Relaxed surfaces of Ir2Pt3P10 (Pc)

Miller indices refer to the conventional cell with roughly a = 27.9 Å, b = 5.8 Å, c = 5.8 Å, beta = 86.9°. A slab's termination, or an adsorbate's site, needn't be the most stable one. Unless it was free, the lattice is the bulk crystal's, which may come from another functional.

A (100) slab (8 Ir, 40 P and 12 Pt atoms), relaxed in r2SCAN with the first 36 atoms held:
60
Lattice="5.7634 0 0 0 5.7825 0 0 0 40.6212" pbc="T T F"
P 2.076 0.984 12.855
P 3.688 3.875 12.855
Pt 4.322 1.622 13.477
Pt 1.441 4.513 13.477
P 0.806 2.26 14.102
P 4.958 5.151 14.102
P 3.688 2.258 15.71
P 2.075 5.149 15.71
Pt 1.439 1.62 16.333
Pt 4.324 4.512 16.333
P 4.958 0.981 16.956
P 0.805 3.873 16.956
P 2.08 0.97 18.563
P 3.684 3.861 18.563
Pt 4.324 1.612 19.181
Pt 1.44 4.504 19.181
P 0.816 2.236 19.818
P 4.948 5.128 19.818
P 3.654 2.252 21.424
P 2.11 5.143 21.424
Ir 1.44 1.602 22.075
Ir 4.323 4.493 22.075
P 5.042 0.886 22.455
P 0.721 3.777 22.455
P 2.153 0.863 24.185
P 3.61 3.754 24.185
Ir 4.321 0.149 24.542
Ir 1.442 3.04 24.542
P 5.002 2.358 25.174
P 0.762 5.249 25.174
P 3.639 0.197 26.853
P 2.124 3.089 26.853
Ir 4.326 2.401 27.481
Ir 1.437 5.292 27.481
P 0.731 1.685 27.827
P 5.033 4.576 27.827
P 2.142 0.743 7.228
P 3.621 3.634 7.228
Pt 4.275 1.504 7.921
Pt 1.488 4.395 7.921
P 0.805 2.125 8.317
P 4.959 5.016 8.317
P 3.684 2.252 10.006
P 2.079 5.143 10.006
Pt 1.431 1.603 10.615
Pt 4.332 4.495 10.615
P 4.963 0.964 11.235
P 0.8 3.855 11.235
P 3.603 1.739 29.622
P 2.161 4.631 29.622
Ir 1.443 1.017 29.949
Ir 4.321 3.908 29.949
P 5.021 0.302 30.544
P 0.742 3.193 30.544
P 2.09 1.005 32.347
P 3.673 3.896 32.347
Pt 4.371 0.358 32.743
Pt 1.393 3.249 32.743
P 5.008 2.492 33.361
P 0.756 5.384 33.361

A (010) slab (16 Ir, 80 P and 24 Pt atoms), relaxed in r2SCAN:
120
Lattice="5.7825 0 0 1.6372 27.9452 0 0 0 24.3898" pbc="T T F"
P 2.109 2.182 7.045
P 5.833 7.546 7.032
P 4.373 4.69 7.146
P 2.334 10.043 7.257
P 3.839 12.907 7.335
P 2.308 21.471 7.349
P 3.778 24.344 7.334
P 2.281 27.207 7.265
P 2.326 15.733 7.351
P 3.81 18.599 7.358
Ir 2.778 0.091 7.952
Ir 4.233 2.464 7.973
Ir 0.717 5.468 7.953
Ir 2.181 7.818 7.961
Pt 4.428 10.778 8.029
Pt 1.682 13.6 8.044
Pt 4.452 22.217 8.048
Pt 1.642 25.075 8.046
Pt 4.474 16.475 8.057
Pt 1.665 19.34 8.052
P 0.973 11.322 8.418
P 0.713 3.118 8.48
P 2.961 5.71 8.518
P 4.468 8.433 8.494
P 5.164 14.219 8.464
P 6.776 17.076 8.464
P 5.142 19.952 8.46
P 6.756 22.816 8.459
P 5.095 25.714 8.451
P 5.027 0.379 8.557
P 2.12 0.417 10.019
P 3.614 3.117 10.048
P 5.838 5.74 10.024
P 1.583 8.483 10.03
P 3.856 11.398 10.146
P 2.277 14.3 10.146
P 3.876 17.168 10.156
P 2.259 20.036 10.154
P 3.855 22.898 10.153
P 2.226 25.753 10.164
Ir 1.399 2.499 10.743
Ir 3.67 5.404 10.741
Ir 5.148 7.858 10.748
Pt 1.579 10.795 10.745
Ir 5.727 0.04 10.763
Pt 4.54 13.655 10.763
Pt 1.612 16.532 10.764
Pt 4.525 19.402 10.765
Pt 1.594 22.267 10.763
Pt 4.504 25.12 10.76
P 1.476 4.79 11.428
P 2.974 7.526 11.448
P 5.165 10.166 11.386
P 1.001 13.031 11.366
P 5.159 15.892 11.368
P 6.761 18.765 11.369
P 5.141 21.633 11.37
P 6.733 24.487 11.38
P 5.144 27.348 11.407
P 5.01 2.15 11.462
P 2.119 2.15 12.928
P 5.865 7.526 12.941
P 4.367 4.79 12.962
P 2.274 10.166 13.004
P 3.892 13.031 13.024
P 2.268 15.892 13.021
P 3.87 18.765 13.021
P 2.249 21.633 13.02
P 3.842 24.487 13.01
P 2.253 27.348 12.982
Ir 2.836 0.04 13.626
Ir 4.291 2.499 13.647
Ir 0.779 5.404 13.648
Ir 2.257 7.858 13.642
Pt 4.47 10.795 13.644
Pt 1.649 13.655 13.627
Pt 4.503 16.532 13.625
Pt 1.634 19.402 13.624
Pt 4.485 22.267 13.626
Pt 1.613 25.12 13.63
P 0.965 11.398 14.244
P 5.168 14.3 14.244
P 6.767 17.168 14.233
P 5.15 20.036 14.236
P 6.746 22.898 14.237
P 5.117 25.753 14.225
P 0.723 3.117 14.342
P 5.011 0.417 14.37
P 2.947 5.74 14.366
P 4.475 8.483 14.36
P 2.136 0.379 15.833
P 3.604 3.118 15.91
P 5.852 5.71 15.872
P 1.577 8.433 15.896
P 2.273 14.219 15.926
P 3.885 17.076 15.926
P 2.251 19.952 15.93
P 3.864 22.816 15.931
P 2.204 25.714 15.938
P 3.864 11.322 15.972
Pt 4.573 13.6 16.346
Pt 1.583 16.475 16.332
Pt 4.557 19.34 16.338
Pt 1.56 22.217 16.342
Pt 4.533 25.075 16.344
Ir 5.669 0.091 16.438
Ir 1.342 2.464 16.417
Ir 3.608 5.468 16.437
Ir 5.073 7.818 16.429
Pt 1.537 10.778 16.36
P 5.218 15.733 17.039
P 6.701 18.599 17.032
P 5.199 21.471 17.041
P 5.225 10.043 17.133
P 0.947 12.907 17.055
P 6.669 24.344 17.056
P 5.173 27.207 17.125
P 1.481 4.69 17.244
P 5 2.182 17.345
P 2.942 7.546 17.358

A (100) slab (8 Ir, 40 P and 12 Pt atoms), relaxed in r2SCAN with the first 36 atoms held:
60
Lattice="5.7634 0 0 0 5.7825 0 0 0 40.5768" pbc="T T F"
P 3.688 2.26 12.849
P 2.075 5.151 12.849
Pt 1.44 1.623 13.475
Pt 4.323 4.514 13.475
P 4.958 0.984 14.098
P 0.806 3.875 14.098
P 2.076 0.984 15.707
P 3.688 3.875 15.707
Pt 4.322 1.622 16.329
Pt 1.441 4.513 16.329
P 0.806 2.26 16.954
P 4.958 5.151 16.954
P 3.688 2.258 18.562
P 2.075 5.149 18.562
Pt 1.439 1.62 19.185
Pt 4.324 4.512 19.185
P 4.958 0.981 19.808
P 0.805 3.873 19.808
P 2.08 0.97 21.415
P 3.684 3.861 21.415
Pt 4.324 1.612 22.033
Pt 1.44 4.504 22.033
P 0.816 2.236 22.67
P 4.948 5.128 22.67
P 3.654 2.252 24.276
P 2.11 5.143 24.276
Ir 1.44 1.602 24.928
Ir 4.323 4.493 24.928
P 5.042 0.886 25.307
P 0.721 3.777 25.307
P 2.153 0.863 27.037
P 3.61 3.754 27.037
Ir 4.321 0.149 27.394
Ir 1.442 3.04 27.394
P 5.002 2.358 28.026
P 0.762 5.249 28.026
P 3.626 2.491 7.214
P 2.138 5.382 7.214
Pt 1.486 1.733 7.91
Pt 4.277 4.624 7.91
P 4.953 1.113 8.312
P 0.811 4.004 8.312
P 2.076 0.995 10.003
P 3.687 3.887 10.003
Pt 4.332 1.643 10.609
Pt 1.431 4.534 10.609
P 0.799 2.283 11.232
P 4.964 5.174 11.232
P 3.639 0.229 29.703
P 2.124 3.12 29.703
Ir 4.32 2.424 30.319
Ir 1.443 5.315 30.319
P 0.724 1.714 30.652
P 5.039 4.606 30.652
P 3.589 1.846 32.579
P 2.175 4.738 32.579
Ir 1.385 1.153 32.731
Ir 4.378 4.044 32.731
P 5.017 0.355 33.28
P 0.746 3.246 33.28

A (101) slab (16 Ir, 80 P and 24 Pt atoms), relaxed in r2SCAN with the first 50 atoms held:
120
Lattice="5.7634 0 0 0 28.251 0 0 0 26.5323" pbc="T T F"
Pt 1.442 15.427 11.023
P 3.688 10.298 11.141
P 2.084 18.939 11.138
P 0.731 23.418 11.171
Pt 4.323 12.6 11.445
P 3.617 21.664 11.438
P 5.002 26.141 11.447
P 0.805 6.241 11.74
P 4.961 14.899 11.751
Ir 4.326 23.865 11.828
Pt 1.441 9.776 11.863
P 3.684 4.65 11.964
P 2.075 13.312 11.983
Ir 1.442 26.866 12.029
Pt 4.324 6.951 12.281
P 2.124 24.587 12.417
P 0.721 0.788 12.452
P 4.958 9.252 12.586
Pt 1.44 4.133 12.69
P 3.61 27.324 12.683
P 2.075 7.661 12.819
P 4.963 17.976 12.88
Ir 4.323 1.268 13.104
P 0.747 20.932 13.067
P 2.078 16.356 13.168
P 4.948 3.595 13.401
Pt 1.446 18.647 13.409
Ir 4.316 21.647 13.642
P 2.11 2.009 13.652
P 4.958 12.314 13.765
Pt 4.321 15.851 13.883
P 2.076 10.723 14.001
P 3.68 19.363 13.998
P 5.033 23.843 14.031
Pt 1.44 13.025 14.305
P 2.146 22.089 14.298
P 0.762 26.565 14.307
P 4.958 6.665 14.6
P 0.803 15.324 14.611
Pt 4.322 10.201 14.723
Ir 1.437 24.289 14.688
P 2.08 5.075 14.824
P 3.688 13.736 14.843
Ir 4.321 27.29 14.889
Pt 1.439 7.376 15.141
P 5.042 1.212 15.312
P 3.639 25.012 15.277
P 0.806 9.676 15.446
P 2.153 27.748 15.543
Pt 4.324 4.557 15.55
P 5.075 17.021 7.281
P 2.241 15.57 7.547
P 0.735 19.989 7.484
Pt 1.449 17.8 7.833
P 5.136 11.427 8.148
P 3.707 18.489 8.146
Ir 4.399 20.744 8.065
Pt 4.374 15.046 8.342
P 2.256 9.935 8.364
P 5.045 22.869 8.367
P 2.174 21.327 8.451
Pt 1.505 12.154 8.771
P 0.754 25.642 8.792
P 0.879 14.467 8.854
P 5.137 5.793 8.967
Ir 1.378 23.496 9.012
P 3.772 12.859 9.087
P 2.241 4.299 9.17
Pt 4.394 9.413 9.16
Ir 4.386 26.434 9.283
P 3.626 24.184 9.391
P 5.104 0.362 9.565
Pt 1.508 6.517 9.583
P 0.898 8.831 9.68
P 2.208 27.007 9.74
P 3.777 7.223 9.917
Pt 4.369 3.782 9.975
P 0.799 17.543 10.039
P 5.039 20.486 10.234
Ir 1.41 0.891 10.32
P 3.675 15.939 10.34
P 0.877 3.184 10.481
Pt 4.316 18.239 10.544
P 3.674 1.591 10.722
Ir 1.459 21.216 10.796
P 0.798 11.895 10.937
P 3.68 8.085 15.637
P 0.835 18.426 15.785
Ir 1.437 1.698 15.941
P 3.764 16.792 16.071
P 5.06 21.379 16.079
P 0.81 3.986 16.213
Pt 4.346 19.102 16.168
P 3.646 2.424 16.508
Ir 1.549 22.014 16.462
Pt 1.494 16.234 16.589
P 0.895 12.771 16.668
P 2.175 19.854 16.777
P 3.778 11.158 16.901
Pt 4.39 13.482 16.999
P 0.721 24.172 16.992
P 3.647 22.597 17.213
P 5.053 27.007 17.32
Pt 1.51 10.579 17.426
P 5.127 15.709 17.405
Ir 4.297 24.761 17.437
P 0.882 7.128 17.494
P 2.248 14.221 17.606
P 3.723 5.539 17.713
Ir 1.538 27.677 17.711
Pt 4.378 7.838 17.812
P 2.176 25.543 17.919
Pt 1.482 4.937 18.24
P 5.134 10.054 18.221
P 0.773 1.55 18.33
P 3.643 0.055 18.371
P 2.245 8.564 18.434
Ir 4.326 2.178 18.706
P 5.1 4.317 18.887
P 2.21 2.934 19.252

A (001) slab (16 Ir, 80 P and 24 Pt atoms), relaxed in r2SCAN with the first 50 atoms held:
120
Lattice="5.7634 0 0 0 27.9931 0 0 0 25.7409" pbc="T T F"
P 4.958 10.512 10.8
Ir 1.44 27.658 10.783
Pt 4.324 2.554 10.963
P 2.078 14.591 11.042
Pt 1.439 5.396 11.138
P 4.963 16.235 11.091
Pt 4.322 8.247 11.307
Ir 4.326 22.214 11.265
P 5.002 24.52 11.357
P 3.654 0.277 11.471
P 0.816 1.881 11.549
Pt 1.44 11.097 11.474
Pt 4.321 13.95 11.639
Pt 1.446 16.783 11.746
P 3.688 5.981 11.81
P 0.806 7.586 11.907
P 0.747 19.09 11.878
P 2.124 22.802 11.988
P 3.688 11.684 12.146
Ir 1.442 25.111 12.075
P 0.803 13.285 12.243
P 3.68 17.364 12.469
Ir 4.316 19.673 12.587
P 3.61 25.426 12.808
P 0.721 27.151 12.933
P 3.684 3.039 13.244
P 0.805 4.642 13.35
P 2.146 19.971 13.319
P 5.033 21.742 13.416
P 3.688 8.736 13.592
P 0.806 10.342 13.686
Ir 4.323 27.489 13.669
Pt 1.44 2.384 13.849
P 3.686 14.421 13.929
Pt 4.324 5.227 14.024
P 0.8 16.065 13.977
Pt 1.441 8.078 14.193
Ir 1.437 22.045 14.151
P 0.762 24.351 14.243
P 2.11 0.108 14.357
P 4.948 1.712 14.435
Pt 4.323 10.928 14.36
Pt 1.442 13.781 14.525
Pt 4.317 16.614 14.632
P 2.075 5.812 14.697
P 4.958 7.417 14.793
P 5.016 18.921 14.764
P 3.639 22.632 14.875
P 2.075 11.515 15.033
Ir 4.321 24.942 14.961
P 0.747 27.091 7.193
P 2.137 20.643 7.457
P 3.491 3.435 7.556
P 4.32 21.1 7.563
P 0.625 4.898 7.688
P 3.498 9.132 7.932
P 0.621 10.625 8.013
Ir 4.403 27.923 8.024
Pt 1.365 2.718 8.23
P 3.526 14.892 8.277
P 0.663 16.355 8.26
Pt 4.252 5.507 8.43
P 0.75 24.902 8.377
P 2.082 0.352 8.521
Ir 1.374 22.567 8.462
P 4.855 2.065 8.589
Pt 1.364 8.449 8.602
Pt 4.245 11.233 8.747
P 1.984 6.143 8.88
Pt 1.378 14.187 8.911
P 4.994 19.409 8.926
P 4.862 7.765 8.979
Pt 4.285 17.001 8.966
P 3.596 22.851 8.967
P 1.981 11.866 9.207
P 4.878 13.494 9.3
Ir 4.344 25.128 9.285
P 2.018 17.564 9.499
Ir 1.436 19.891 9.643
P 2.173 25.6 9.914
P 5.014 27.253 10.02
P 2.083 3.201 10.376
P 3.599 20.135 10.444
P 4.971 4.807 10.496
P 0.738 21.93 10.508
P 2.082 8.906 10.737
P 4.971 13.112 15.094
P 2.095 17.25 15.32
Ir 1.458 19.505 15.504
P 2.139 25.29 15.69
P 5.032 26.938 15.853
P 2.066 2.847 16.199
P 4.865 4.458 16.283
P 3.651 19.881 16.3
P 0.723 21.595 16.396
P 1.982 8.535 16.528
Ir 1.427 27.372 16.469
P 4.857 10.163 16.618
Pt 4.319 2.161 16.65
Pt 1.377 5.074 16.756
Pt 4.249 7.85 16.919
P 1.994 14.233 16.856
P 4.882 15.885 16.899
Ir 4.276 22.044 16.962
Pt 1.363 10.786 17.082
P 0.703 1.424 17.157
Pt 4.258 13.563 17.226
P 5.016 24.355 17.319
P 3.585 27.724 17.278
Pt 1.397 16.482 17.372
P 3.507 5.654 17.524
P 0.627 7.175 17.588
P 0.695 18.717 17.746
P 2.188 22.689 17.675
P 3.499 11.384 17.829
Ir 1.565 24.834 17.763
P 0.628 12.882 17.907
P 3.532 17.014 18.231
Ir 4.342 19.082 18.221
P 3.656 25.715 18.57
